Tetragonal Zn2PH from first principles

This crystal was derived from Ca2SbH (P4/nmm; itself a constructed crystal) by replacing Sb by P, then replacing Ca by Zn.

The geometry is from PBEsol (VASP, 520 eV cutoff) under symmetry constraints. Values from the hybrid HSE06 (VASP) and the machine-learned potential MACE-MPA-0 follow a separate relaxation.

Computing times, on virtual CPUs of a shared Intel Xeon server
Method | k-points | One run
PBEsol (VASP) | 6×6×3 | not given
r2SCAN (GPAW) | 6×6×3 | 3.2 min on 2 CPUs
TASK (VASP) | 6×6×3 | not given
Hartree-Fock (VASP) | 3×3×2 | not given
HSE06 (VASP) | 4×4×2 | not given
MACE-MPA-0 | n/a | under 1 s on 1 CPU
One run is the wall time to compute the 8-atom cell from scratch, at fixed geometry with those k-points, plus any analysis of its bands, orbitals and charges, which differs between methods. Semilocal runs correct the energies, forces and stresses of HSE06 (VASP) for a coarse k-mesh, and a single run's time leaves them out.

An atom moved by 2.8 Å as the cell relaxed, so its bonds may not be those that it was built with. A machine-learned potential finds that this structure, once disturbed, distorts and gains at least 62 meV per atom. The formation energy's elemental references include orthorhombic P. The HSE06 k-mesh is coarse, which can put its gap about 0.1 eV off. A review of the runs doubts the band gap from Hartree-Fock (VASP), as the step to a band edge, which was taken from another method's bands, may not hold here.

Band gap (eV): PBEsol gives 0.00, HSE06 gives 0.90
Formation energy (eV/atom): PBEsol gives 0.123, HSE06 gives 0.029, MACE-MPA-0 gives 0.032
Volume per atom (Å³): PBEsol gives 17.79, HSE06 gives 19.68, MACE-MPA-0 gives 19.02
Harmonic-mean electron mass (m_e): HSE06 gives 0.373
Harmonic-mean hole mass (m_e): HSE06 gives 0.62
Highest TO phonon at Γ (cm⁻¹): PBEsol gives 1761, MACE-MPA-0 gives 1897

It has no band gap in PBEsol. Hartree-Fock typically makes a semiconductor's gap 5.9 eV too wide. Hartree-Fock in the program VASP disagrees on the band gap, giving 5.26 eV.

At 0 K, PBEsol finds it unstable, with imaginary vibration at the zone centre (down to 101i cm⁻¹). In PBEsol it is unstable against its elements.

The crystal is tetragonal (P4/nmm). Its primitive cell in POSCAR format:
Zn2PH
1.0
4.0611 0 0
0 4.0611 0
0 0 8.6298
H Zn P
2 4 2
Direct
0.5 0 0.4168
0 0.5 0.5832
0 0 0
0.5 0.5 0
0.5 0 0.5972
0 0.5 0.4028
0.5 0 0.8515
0 0.5 0.1485